Relaxed point defects in CaGa2O4 (Pnma)

Each is one defect in a periodic cell, named by the atoms that it adds and removes. Nearby atoms may have rearranged, and its site needn't be the most stable one. Unless it was free, the lattice is the bulk crystal's, which may come from another functional.

Co in place of one Ga atom (Ca16CoGa31O64), relaxed in r2SCAN:
112
Lattice="-9.1143 -5.9678 0 9.1143 -5.9678 0 0 -5.9678 10.5643" pbc="T T T"
O 1.073 -9.693 0.229
O -8.04 -6.722 0.229
O 1.061 -6.682 0.2
O 1.061 -3.765 0.201
O 3.814 -9.702 0.763
O -5.299 -6.713 0.763
O 3.808 -6.721 0.768
O 3.808 -3.727 0.768
Ga -0.749 -9.699 1.093
Ga -0.747 -6.718 1.092
Ga 8.365 -6.717 1.092
Ga -0.747 -3.729 1.092
Ga -3.966 -8.207 1.175
Ga 5.147 -8.21 1.175
Ga -3.973 -5.224 1.18
Ga 5.14 -5.225 1.182
Ca 2.212 -11.191 1.633
Ca -6.901 -8.209 1.633
Ca 2.213 -8.206 1.633
Ca 2.2 -5.224 1.6
O -2.694 -9.698 1.699
O -2.686 -6.709 1.689
O 6.421 -6.719 1.699
O -2.685 -3.739 1.69
O -0.24 -11.192 2.28
O -0.228 -8.204 2.275
O -0.242 -5.224 2.276
O -0.228 -2.244 2.276
O -4.795 -8.204 2.994
O 4.32 -8.211 2.994
O -4.794 -5.223 2.998
O 4.32 -5.224 2.994
O 1.863 -12.683 3.576
Ca -2.344 -11.191 3.645
O 1.863 -9.699 3.576
Ca -2.345 -8.207 3.645
Ca 6.77 -8.209 3.645
O 1.864 -6.717 3.578
Ca -2.343 -5.223 3.648
O 1.863 -3.73 3.578
Ga 0.588 -11.191 4.097
Ga -8.523 -8.204 4.105
Ga 0.591 -8.209 4.104
Ga 0.595 -5.224 4.098
Ga -5.308 -9.7 4.177
Ga 3.803 -9.7 4.188
Ga -5.311 -6.716 4.187
Ga 3.807 -6.716 4.178
O -0.743 -12.687 4.51
O -0.744 -9.697 4.51
O -0.74 -6.718 4.515
O -0.74 -3.73 4.515
O -3.485 -9.698 5.046
O 5.629 -6.718 5.046
O 5.632 -9.699 5.051
O -3.483 -6.716 5.051
O -5.631 -11.191 5.513
O 3.481 -11.192 5.517
O -5.634 -8.205 5.516
O 3.48 -8.21 5.516
O 0.741 -11.192 6.037
O 0.746 -5.224 6.044
O 0.741 -14.167 6.056
O 0.742 -8.216 6.056
Ga -3.808 -11.191 6.377
Ga 5.302 -11.191 6.383
Ga -3.812 -8.207 6.381
Ga 5.302 -8.208 6.382
Ga -0.585 -12.676 6.461
Ga -0.584 -9.709 6.459
Ga 8.526 -9.7 6.461
Ga -0.588 -6.717 6.46
Ca 2.333 -12.671 6.944
Ca -6.767 -9.697 6.918
Ca 2.333 -9.713 6.944
Ca 2.348 -6.719 6.919
O -1.86 -14.173 6.985
O -1.863 -11.191 6.971
O -1.859 -8.211 6.984
O -1.864 -5.224 6.98
O -4.314 -12.682 7.566
O 4.793 -12.681 7.57
O -4.314 -9.7 7.566
O 4.793 -9.702 7.571
O 0.241 -15.665 8.276
O 0.249 -12.656 8.299
O 0.249 -9.727 8.297
O 0.242 -6.719 8.276
O 2.696 -14.178 8.866
Ca -2.199 -12.682 8.918
O -6.413 -11.191 8.866
O 2.669 -11.193 8.877
Ca -2.199 -9.701 8.918
Ca 6.892 -9.701 8.927
O 2.696 -8.205 8.866
Ca -2.221 -6.715 8.927
Ga -5.137 -12.684 9.383
Ga 3.954 -12.679 9.39
Ga -5.137 -9.697 9.383
Ga 3.952 -9.703 9.389
Ga 0.749 -14.162 9.454
Ga -8.362 -11.192 9.462
Co 0.727 -11.191 9.507
Ga 0.749 -8.222 9.453
O -3.814 -14.175 9.799
O -3.794 -11.191 9.803
O 5.291 -11.192 9.803
O -3.813 -8.208 9.799
O -1.076 -14.177 10.328
O -1.023 -11.192 10.284
O 8.041 -11.192 10.327
O -1.076 -8.208 10.328

Co in place of one Ga atom (Ca16CoGa31O64, charge +2, atomic moments summing to 1.9 μB), loosely relaxed in r2SCAN:
112
Lattice="-9.1143 -5.9678 0 9.1143 -5.9678 0 0 -5.9678 10.5643" pbc="T T T"
O 1.079 -6.624 0.147
O 1.08 -3.824 0.149
O 1.076 -9.684 0.231
O -8.038 -6.731 0.231
O 3.816 -9.702 0.762
O -5.298 -6.714 0.763
O 3.785 -6.722 0.763
O 3.787 -3.726 0.764
Ga -0.744 -9.704 1.099
Ga -0.775 -6.735 1.125
Ga 8.37 -6.711 1.099
Ga -0.774 -3.71 1.125
Ga -3.967 -8.202 1.181
Ga 5.146 -8.215 1.179
Ga -3.982 -5.224 1.187
Ga 5.141 -5.225 1.177
Ca 2.214 -11.192 1.636
O -2.692 -9.692 1.675
Ca -6.887 -8.197 1.661
Ca 2.226 -8.219 1.661
O -2.68 -6.702 1.682
O 6.421 -6.724 1.675
Ca 2.228 -5.223 1.669
O -2.68 -3.746 1.682
O -0.235 -5.223 2.244
O -0.232 -11.192 2.272
O -0.204 -8.198 2.261
O -0.204 -2.249 2.262
O -4.788 -8.205 2.993
O 4.326 -8.21 2.992
O -4.784 -5.223 3.001
O 4.324 -5.224 2.989
O 1.867 -12.686 3.584
Ca -2.352 -11.192 3.631
O 1.866 -9.697 3.584
Ca -2.351 -8.208 3.649
Ca 6.763 -8.208 3.649
O 1.861 -6.714 3.587
O 1.861 -3.731 3.587
Ca -2.349 -5.224 3.665
Ga 0.595 -11.191 4.084
Ga -8.519 -8.204 4.111
Ga 0.596 -8.209 4.111
Ga 0.596 -5.222 4.117
Ga -5.302 -9.7 4.183
Ga 3.812 -9.7 4.184
Ga -5.302 -6.715 4.184
Ga 3.812 -6.716 4.183
O -0.744 -12.686 4.479
O -0.743 -9.697 4.48
O -0.731 -6.72 4.513
O -0.731 -3.727 4.513
O -3.481 -9.7 5.054
O 5.634 -9.695 5.066
O -3.48 -6.721 5.066
O 5.633 -6.716 5.054
O -5.634 -11.192 5.508
O 3.483 -11.191 5.512
O -5.637 -8.208 5.51
O 3.477 -8.206 5.51
O 0.723 -11.192 6.043
O 0.722 -14.142 6.082
O 0.723 -8.24 6.081
O 0.736 -5.224 6.058
Ga -0.619 -12.667 6.407
Ga -3.821 -11.192 6.373
Ga 5.303 -11.191 6.386
Ga -0.617 -9.717 6.408
Ga -3.82 -8.21 6.382
Ga 5.294 -8.205 6.383
Ga 8.518 -9.701 6.463
Ga -0.596 -6.715 6.463
Ca 2.351 -12.68 6.895
Ca -6.771 -9.701 6.912
Ca 2.35 -9.703 6.896
Ca 2.344 -6.715 6.912
O -1.855 -14.158 6.997
O -1.859 -11.191 6.976
O -1.853 -8.226 6.996
O -1.87 -5.224 6.99
O -4.323 -12.682 7.574
O 4.767 -12.677 7.577
O -4.322 -9.701 7.573
O 4.766 -9.706 7.578
O 0.236 -15.66 8.279
O 0.27 -12.596 8.339
O 0.271 -9.788 8.339
O 0.237 -6.726 8.28
O 2.684 -14.164 8.864
Ca -2.237 -12.69 8.9
O -6.417 -11.192 8.874
O 2.591 -11.192 8.908
Ca -2.235 -9.693 8.9
Ca 6.898 -9.702 8.929
O 2.684 -8.22 8.866
Ca -2.216 -6.715 8.929
Ga -5.146 -12.676 9.388
Ga 3.976 -12.716 9.398
Ga -5.147 -9.706 9.387
Ga 3.977 -9.668 9.399
Ga 0.767 -14.2 9.456
Ga -8.362 -11.193 9.46
Co 0.761 -11.192 9.484
Ga 0.766 -8.185 9.459
O -3.809 -14.173 9.804
O -3.778 -11.192 9.811
O 5.258 -11.193 9.793
O -3.809 -8.212 9.803
O -1.046 -14.134 10.322
O -0.977 -11.192 10.257
O 8.043 -11.192 10.325
O -1.047 -8.249 10.322

Co in place of one Ga atom (Ca16CoGa31O64, charge +4, atomic moments summing to 3.7 μB), relaxed in r2SCAN:
112
Lattice="-9.1143 -5.9678 0 9.1143 -5.9678 0 0 -5.9678 10.5643" pbc="T T T"
O 1.085 -6.6 0.139
O 1.084 -3.846 0.14
O 1.072 -9.677 0.225
O -8.041 -6.738 0.226
O 3.814 -9.7 0.763
O -5.3 -6.716 0.764
O 3.777 -6.721 0.761
O 3.777 -3.729 0.762
Ga -0.739 -9.705 1.105
Ga -0.793 -6.724 1.143
Ga 8.375 -6.709 1.106
Ga -0.792 -3.724 1.143
Ga -3.97 -8.199 1.178
Ga 5.144 -8.219 1.176
Ga -3.982 -5.225 1.183
Ga 5.15 -5.225 1.167
Ca 2.215 -11.191 1.628
O -2.689 -9.688 1.661
Ca -6.888 -8.194 1.664
Ca 2.226 -8.221 1.663
O -2.685 -6.702 1.686
O 6.425 -6.729 1.661
Ca 2.236 -5.224 1.686
O -2.685 -3.746 1.685
O -0.228 -11.191 2.273
O -0.204 -8.194 2.258
O -0.227 -5.224 2.254
O -0.205 -2.254 2.258
O -4.783 -8.205 2.991
O 4.331 -8.212 2.99
O -4.782 -5.224 2.999
O 4.335 -5.224 2.986
O 1.862 -12.685 3.589
Ca -2.356 -11.191 3.617
O 1.862 -9.697 3.589
Ca -2.356 -8.204 3.642
Ca 6.759 -8.211 3.641
O 1.862 -6.715 3.591
O 1.861 -3.73 3.592
Ca -2.357 -5.224 3.669
Ga 0.599 -11.191 4.08
Ga -8.518 -8.204 4.107
Ga 0.596 -8.208 4.107
Ga 0.597 -5.222 4.116
Ga -5.308 -9.695 4.161
Ga 3.807 -9.704 4.168
Ga -5.307 -6.713 4.17
Ga 3.806 -6.722 4.16
O -0.751 -12.683 4.48
O -0.75 -9.7 4.48
O -0.732 -6.722 4.517
O -0.733 -3.725 4.517
O -3.485 -9.706 5.066
O 5.635 -9.691 5.077
O -3.479 -6.725 5.077
O 5.629 -6.711 5.067
O -5.633 -11.192 5.491
O 3.487 -11.191 5.503
O -5.633 -8.211 5.499
O 3.481 -8.204 5.498
O 0.715 -11.191 6.049
O 0.722 -14.134 6.08
O 0.722 -8.247 6.079
O 0.747 -5.223 6.053
Ga -0.63 -12.668 6.405
Ga -3.815 -11.191 6.397
Ga 5.308 -11.191 6.4
Ga -0.63 -9.714 6.404
Ga -3.813 -8.207 6.401
Ga 5.302 -8.207 6.401
Ga 8.516 -9.698 6.465
Ga -0.598 -6.717 6.465
Ca 2.358 -12.676 6.897
Ca -6.769 -9.696 6.917
Ca 2.357 -9.707 6.898
Ca 2.345 -6.72 6.917
O -1.852 -14.154 6.997
O -1.86 -11.191 6.975
O -1.852 -8.229 6.997
O -1.865 -5.224 6.987
O -4.334 -12.684 7.573
O 4.766 -12.678 7.579
O -4.334 -9.699 7.573
O 4.765 -9.705 7.579
O 0.235 -15.658 8.276
O 0.275 -12.57 8.349
O 0.274 -9.812 8.348
O 0.235 -6.726 8.276
O 2.679 -14.161 8.867
Ca -2.241 -12.682 8.903
O -6.422 -11.192 8.874
O 2.599 -11.191 8.9
Ca -2.24 -9.702 8.903
Ca 6.902 -9.704 8.931
O 2.681 -8.222 8.865
Ca -2.212 -6.713 8.93
Ga 0.781 -14.211 9.446
Ga -5.151 -12.672 9.392
Ga 3.974 -12.709 9.396
Ga -5.151 -9.711 9.391
Ga 3.974 -9.674 9.397
Ga 0.785 -8.172 9.446
Ga -8.36 -11.193 9.455
Co 0.763 -11.191 9.498
O -3.806 -14.175 9.803
O -3.787 -11.192 9.808
O 5.258 -11.192 9.79
O -3.806 -8.21 9.802
O -1.028 -14.11 10.317
O -0.988 -11.193 10.282
O 8.05 -11.192 10.329
O -1.027 -8.274 10.317

Co in place of one Ga atom (Ca16CoGa31O64, charge -2, atomic moments summing to 2 μB), loosely relaxed in r2SCAN:
112
Lattice="-9.1143 -5.9678 0 9.1143 -5.9678 0 0 -5.9678 10.5643" pbc="T T T"
O 1.077 -9.691 0.225
O -8.037 -6.718 0.226
O 1.07 -6.705 0.24
O 1.07 -3.737 0.24
O 3.804 -9.695 0.776
O -5.31 -6.713 0.776
O 3.809 -6.705 0.762
O 3.809 -3.736 0.761
Ga -0.758 -9.709 1.085
Ga -0.752 -6.716 1.103
Ga 8.356 -6.698 1.086
Ga -0.753 -3.724 1.103
Ga -3.968 -8.209 1.188
Ga 5.147 -8.2 1.189
Ga -4.011 -5.22 1.196
Ga 5.162 -5.22 1.206
Ca -6.9 -8.212 1.641
Ca 2.215 -8.197 1.64
O -2.701 -9.69 1.68
O -2.699 -6.705 1.691
O 6.414 -6.718 1.681
Ca 2.208 -5.221 1.654
O -2.698 -3.736 1.691
Ca 2.109 -11.188 1.8
O -0.307 -11.187 2.198
O -0.251 -8.203 2.274
O -0.25 -5.22 2.281
O -0.252 -2.237 2.274
O -4.747 -8.229 3.001
O 4.367 -8.181 3.001
O -4.785 -5.221 3.013
O 4.315 -5.221 2.997
O 1.966 -9.535 3.52
O -7.148 -6.874 3.52
Ca -2.344 -8.202 3.644
Ca 6.769 -8.208 3.644
O 1.872 -6.686 3.589
Ca -2.343 -5.221 3.644
O 1.872 -3.756 3.589
Ca -2.166 -11.188 3.687
Co 0.643 -11.189 4.126
Ga 0.604 -8.255 4.109
Ga -8.509 -8.155 4.108
Ga 0.596 -5.221 4.11
Ga -5.295 -9.704 4.183
Ga 3.792 -9.677 4.176
Ga -5.323 -6.734 4.175
Ga 3.819 -6.706 4.183
O -0.737 -6.693 4.52
O -0.737 -3.749 4.521
O -0.789 -12.81 4.569
O -0.789 -9.568 4.569
O -3.48 -9.706 5.058
O 5.631 -9.695 5.052
O -3.484 -6.714 5.051
O 5.634 -6.703 5.058
O -5.629 -11.189 5.528
O 3.486 -11.189 5.518
O -5.615 -8.217 5.533
O 3.499 -8.192 5.534
O 0.77 -14.2 6.07
O 0.77 -8.179 6.07
O 0.757 -5.221 6.063
O 0.703 -11.189 6.211
Ga -3.804 -11.187 6.379
Ga 5.298 -11.188 6.374
Ga -3.802 -8.208 6.382
Ga 5.313 -8.198 6.383
Ga -0.571 -12.668 6.459
Ga -0.572 -9.711 6.458
Ga 8.54 -9.692 6.458
Ga -0.575 -6.721 6.457
Ca 2.32 -12.669 6.902
Ca -6.759 -9.695 6.927
Ca 2.319 -9.709 6.902
Ca 2.355 -6.715 6.928
O -1.87 -14.186 7.007
O -1.898 -11.189 7.007
O -1.871 -8.192 7.007
O -1.865 -5.222 6.976
O -4.321 -12.68 7.583
O 4.795 -12.678 7.573
O -4.321 -9.695 7.583
O 4.795 -9.697 7.573
O 0.249 -15.667 8.28
O 0.22 -12.705 8.317
O 0.22 -9.674 8.317
O 0.249 -6.711 8.279
O 2.694 -14.169 8.873
Ca -2.213 -12.682 8.922
O -6.419 -11.188 8.863
O 2.688 -11.188 8.869
Ca -2.212 -9.695 8.922
Ca 6.901 -9.698 8.915
O 2.694 -8.206 8.873
Ca -2.212 -6.71 8.915
Ga -5.154 -12.676 9.401
Ga 3.963 -12.675 9.385
Ga -5.154 -9.697 9.401
Ga 3.963 -9.698 9.385
Ga 0.744 -14.179 9.475
Ga -8.36 -11.189 9.479
Ga 0.739 -11.189 9.462
Ga 0.744 -8.198 9.476
O -3.818 -14.17 9.806
O -3.819 -11.187 9.811
O 5.296 -11.188 9.805
O -3.817 -8.205 9.806
O -1.087 -14.175 10.328
O -1.085 -11.188 10.333
O 8.026 -11.188 10.258
O -1.088 -8.201 10.329

Co in place of one Ga atom (Ca16CoGa31O64, charge -1, atomic moments summing to 3 μB), loosely relaxed in r2SCAN:
112
Lattice="-9.1143 -5.9678 0 9.1143 -5.9678 0 0 -5.9678 10.5643" pbc="T T T"
O 1.075 -9.697 0.23
O -8.04 -6.712 0.231
O 1.071 -6.708 0.231
O 1.071 -3.732 0.232
O 3.809 -9.697 0.768
O -5.305 -6.712 0.767
O 3.812 -6.708 0.761
O 3.812 -3.732 0.76
Ga -0.751 -9.701 1.101
Ga -0.752 -6.713 1.098
Ga 8.363 -6.708 1.102
Ga -0.752 -3.728 1.098
Ga -3.966 -8.207 1.179
Ga 5.148 -8.203 1.179
Ga -3.982 -5.221 1.181
Ga 5.154 -5.22 1.189
Ca -6.901 -8.209 1.637
Ca 2.214 -8.199 1.637
Ca 2.211 -5.22 1.641
Ca 2.18 -11.189 1.702
O -2.696 -9.695 1.69
O -2.696 -6.709 1.691
O 6.418 -6.713 1.69
O -2.696 -3.732 1.692
O -0.273 -11.189 2.255
O -0.245 -8.197 2.274
O -0.244 -5.221 2.28
O -0.245 -2.245 2.275
O -4.768 -8.22 2.994
O 4.347 -8.19 2.995
O -4.789 -5.221 2.999
O 4.321 -5.22 2.995
O 1.923 -9.602 3.535
O -7.193 -6.807 3.537
Ca -2.341 -8.202 3.645
Ca 6.772 -8.208 3.645
O 1.867 -6.698 3.582
Ca -2.343 -5.221 3.643
O 1.867 -3.743 3.582
Ca -2.261 -11.188 3.673
Co 0.633 -11.189 4.108
Ga -8.522 -8.178 4.103
Ga 0.594 -8.233 4.101
Ga 0.591 -5.22 4.106
Ga -5.303 -9.701 4.18
Ga 3.8 -9.684 4.171
Ga -5.315 -6.727 4.171
Ga 3.812 -6.709 4.18
O -0.773 -12.759 4.538
O -0.772 -9.62 4.536
O -0.741 -6.701 4.516
O -0.742 -3.742 4.517
O 5.627 -9.698 5.049
O -3.487 -6.711 5.048
O -3.485 -9.701 5.052
O 5.628 -6.708 5.053
O -5.63 -11.188 5.52
O 3.473 -11.189 5.507
O -5.623 -8.211 5.521
O 3.491 -8.199 5.521
O 0.756 -14.187 6.058
O 0.71 -11.19 6.127
O 0.757 -8.192 6.057
O 0.75 -5.222 6.055
Ga -0.586 -12.674 6.448
Ga -3.808 -11.188 6.38
Ga 5.299 -11.189 6.373
Ga -0.586 -9.706 6.447
Ga -3.805 -8.206 6.379
Ga 5.309 -8.202 6.38
Ga 8.531 -9.696 6.456
Ga -0.583 -6.718 6.455
Ca 2.328 -12.678 6.907
Ca -6.766 -9.697 6.919
Ca 2.328 -9.7 6.907
Ca 2.348 -6.713 6.919
O -1.867 -14.181 6.995
O -1.884 -11.189 6.996
O -1.867 -8.199 6.994
O -1.865 -5.222 6.98
O -4.321 -12.681 7.573
O 4.795 -12.679 7.567
O -4.32 -9.695 7.573
O 4.795 -9.699 7.566
O 0.243 -15.667 8.279
O 0.229 -12.692 8.292
O 0.229 -9.686 8.291
O 0.243 -6.711 8.279
O 2.694 -14.171 8.867
Ca -2.213 -12.682 8.922
O -6.418 -11.188 8.862
O 2.691 -11.188 8.861
Ca -2.213 -9.695 8.921
Ca 6.902 -9.698 8.923
O 2.694 -8.205 8.867
Ca -2.212 -6.712 8.923
Ga -5.148 -12.679 9.391
Ga 3.967 -12.678 9.382
Ga -5.148 -9.696 9.391
Ga 3.967 -9.697 9.382
Ga 0.747 -14.176 9.467
Ga -8.361 -11.189 9.47
Ga 0.743 -11.189 9.459
Ga 0.747 -8.202 9.467
O -3.814 -14.173 9.799
O -3.815 -11.188 9.801
O 5.3 -11.188 9.799
O -3.814 -8.204 9.799
O -1.077 -14.174 10.327
O -1.078 -11.189 10.327
O 8.038 -11.189 10.306
O -1.077 -8.203 10.327

Co in place of one Ga atom (Ca16CoGa31O64, charge +1, atomic moments summing to 1 μB), relaxed in r2SCAN:
112
Lattice="-9.1143 -5.9678 0 9.1143 -5.9678 0 0 -5.9678 10.5643" pbc="T T T"
O 1.074 -9.691 0.226
O -8.039 -6.725 0.226
O 1.061 -6.658 0.171
O 1.062 -3.795 0.163
O 3.816 -9.703 0.76
O -5.298 -6.711 0.761
O 3.8 -6.723 0.766
O 3.799 -3.724 0.768
Ga -0.749 -9.703 1.091
Ga -0.753 -6.732 1.105
Ga 8.366 -6.713 1.091
Ga -0.754 -3.714 1.107
Ga -3.966 -8.205 1.176
Ga 5.147 -8.211 1.174
Ga -3.976 -5.224 1.18
Ga 5.138 -5.225 1.177
Ca 2.213 -11.191 1.631
Ca -6.893 -8.202 1.641
Ca 2.221 -8.213 1.643
Ca 2.216 -5.224 1.629
O -2.694 -9.696 1.685
O -2.678 -6.705 1.678
O 6.422 -6.72 1.684
O -2.678 -3.741 1.678
O -0.236 -11.192 2.271
O -0.214 -8.203 2.265
O -0.243 -5.222 2.255
O -0.211 -2.245 2.264
O -4.79 -8.203 2.992
O 4.324 -8.212 2.991
O -4.785 -5.223 2.998
O 4.32 -5.223 2.99
O 1.866 -12.684 3.576
Ca -2.349 -11.191 3.634
O 1.866 -9.698 3.576
Ca -2.348 -8.207 3.644
Ca 6.765 -8.208 3.644
O 1.862 -6.715 3.576
O 1.862 -3.73 3.577
Ca -2.345 -5.222 3.651
Ga 0.592 -11.19 4.085
Ga -8.52 -8.203 4.104
Ga 0.594 -8.209 4.103
Ga 0.595 -5.222 4.101
Ga -5.305 -9.699 4.177
Ga 3.807 -9.699 4.183
Ga -5.307 -6.715 4.183
Ga 3.809 -6.716 4.177
O -0.745 -12.686 4.488
O -0.743 -9.697 4.49
O -0.736 -6.718 4.51
O -0.735 -3.727 4.51
O -3.484 -9.698 5.047
O 5.631 -6.717 5.048
O 5.633 -9.696 5.059
O -3.481 -6.718 5.058
O -5.633 -11.191 5.509
O 3.481 -11.191 5.512
O -5.637 -8.207 5.51
O 3.478 -8.206 5.51
O 0.733 -11.193 6.033
O 0.74 -5.222 6.046
O 0.73 -14.152 6.066
O 0.732 -8.227 6.063
Ga -0.603 -12.669 6.424
Ga -3.815 -11.191 6.372
Ga 5.3 -11.191 6.383
Ga -0.598 -9.713 6.429
Ga -3.818 -8.207 6.38
Ga 5.296 -8.206 6.381
Ga 8.522 -9.7 6.458
Ga -0.593 -6.715 6.458
Ca 2.341 -12.677 6.916
Ca -6.77 -9.699 6.913
Ca 2.341 -9.703 6.917
Ca 2.344 -6.716 6.913
O -1.856 -14.164 6.989
O -1.859 -11.192 6.97
O -1.857 -8.218 6.987
O -1.869 -5.223 6.983
O -4.317 -12.681 7.568
O 4.771 -12.677 7.573
O -4.317 -9.701 7.567
O 4.772 -9.705 7.574
O 0.239 -15.661 8.274
O 0.264 -12.62 8.317
O 0.261 -9.756 8.308
O 0.238 -6.722 8.273
O 2.687 -14.174 8.863
Ca -2.219 -12.691 8.905
O -6.413 -11.192 8.868
O 2.607 -11.19 8.914
Ca -2.218 -9.69 8.903
Ca 6.892 -9.702 8.927
O 2.689 -8.209 8.865
Ca -2.222 -6.715 8.926
Ga -5.142 -12.679 9.383
Ga 3.956 -12.699 9.395
Ga -5.143 -9.701 9.382
Ga 3.96 -9.682 9.397
Ga 0.755 -14.184 9.456
Ga -8.363 -11.193 9.457
Co 0.73 -11.193 9.483
Ga 0.754 -8.202 9.452
O -3.813 -14.174 9.799
O -3.779 -11.19 9.805
O 5.267 -11.192 9.793
O -3.815 -8.208 9.797
O -1.064 -14.163 10.321
O -0.982 -11.191 10.257
O 8.04 -11.193 10.321
O -1.063 -8.223 10.322

Co in place of one Ga atom (Ca16CoGa31O64, charge +3, atomic moments summing to 2.8 μB), loosely relaxed in r2SCAN:
112
Lattice="-9.1143 -5.9678 0 9.1143 -5.9678 0 0 -5.9678 10.5643" pbc="T T T"
O 1.084 -6.604 0.142
O 1.084 -3.842 0.142
O 1.076 -9.679 0.229
O -8.038 -6.735 0.23
O 3.816 -9.7 0.761
O -5.298 -6.716 0.762
O 3.78 -6.721 0.76
O 3.78 -3.728 0.761
Ga -0.738 -9.704 1.103
Ga -0.787 -6.725 1.137
Ga 8.377 -6.711 1.104
Ga -0.786 -3.723 1.136
Ga -3.969 -8.201 1.18
Ga 5.145 -8.217 1.179
Ga -3.982 -5.224 1.186
Ga 5.148 -5.225 1.171
Ca 2.217 -11.191 1.632
O -2.687 -9.69 1.666
Ca -6.887 -8.197 1.666
Ca 2.227 -8.218 1.666
O -2.683 -6.703 1.686
O 6.427 -6.727 1.665
Ca 2.234 -5.224 1.687
O -2.682 -3.745 1.686
O -0.228 -11.191 2.272
O -0.205 -8.194 2.258
O -0.231 -5.224 2.254
O -0.205 -2.253 2.258
O -4.785 -8.206 2.991
O 4.329 -8.21 2.99
O -4.785 -5.224 2.999
O 4.332 -5.224 2.986
O 1.863 -12.686 3.587
Ca -2.355 -11.192 3.626
O 1.863 -9.697 3.587
Ca -2.354 -8.206 3.648
Ca 6.76 -8.21 3.647
O 1.861 -6.715 3.593
O 1.861 -3.731 3.592
Ca -2.352 -5.224 3.671
Ga 0.599 -11.192 4.081
Ga -8.518 -8.206 4.11
Ga 0.596 -8.208 4.11
Ga 0.596 -5.222 4.12
Ga -5.303 -9.698 4.177
Ga 3.81 -9.701 4.178
Ga -5.304 -6.714 4.178
Ga 3.811 -6.719 4.177
O -0.746 -12.682 4.478
O -0.745 -9.701 4.477
O -0.732 -6.723 4.517
O -0.732 -3.724 4.517
O -3.481 -9.7 5.057
O 5.633 -9.695 5.07
O -3.481 -6.722 5.07
O 5.634 -6.715 5.057
O -5.631 -11.192 5.501
O 3.484 -11.191 5.508
O -5.634 -8.21 5.505
O 3.48 -8.206 5.505
O 0.717 -14.135 6.083
O 0.716 -11.191 6.051
O 0.717 -8.247 6.084
O 0.736 -5.224 6.058
Ga -0.629 -12.669 6.404
Ga -3.824 -11.192 6.378
Ga 5.304 -11.191 6.392
Ga -0.629 -9.714 6.403
Ga -3.82 -8.209 6.389
Ga 5.294 -8.206 6.388
Ga 8.516 -9.7 6.466
Ga -0.598 -6.716 6.466
Ca 2.354 -12.679 6.894
Ca -6.771 -9.699 6.908
Ca 2.354 -9.703 6.894
Ca 2.343 -6.717 6.908
O -1.854 -14.154 6.995
O -1.861 -11.191 6.97
O -1.854 -8.229 6.995
O -1.869 -5.224 6.99
O -4.329 -12.683 7.573
O 4.768 -12.678 7.578
O -4.329 -9.701 7.573
O 4.768 -9.706 7.578
O 0.234 -15.658 8.28
O 0.275 -12.573 8.349
O 0.273 -9.808 8.35
O 0.234 -6.726 8.28
O 2.679 -14.162 8.865
Ca -2.242 -12.682 8.898
O -6.421 -11.192 8.873
O 2.601 -11.191 8.898
Ca -2.241 -9.701 8.897
Ca 6.9 -9.702 8.927
O 2.681 -8.221 8.864
Ca -2.214 -6.715 8.926
Ga -5.148 -12.673 9.387
Ga 3.975 -12.71 9.394
Ga -5.149 -9.709 9.386
Ga 3.976 -9.673 9.395
Ga 0.778 -14.209 9.451
Ga -8.361 -11.192 9.458
Co 0.764 -11.191 9.496
Ga 0.783 -8.173 9.452
O -3.805 -14.174 9.805
O -3.785 -11.192 9.811
O 5.26 -11.192 9.792
O -3.805 -8.21 9.804
O -1.035 -14.114 10.315
O -0.989 -11.192 10.273
O 8.047 -11.192 10.329
O -1.033 -8.27 10.315
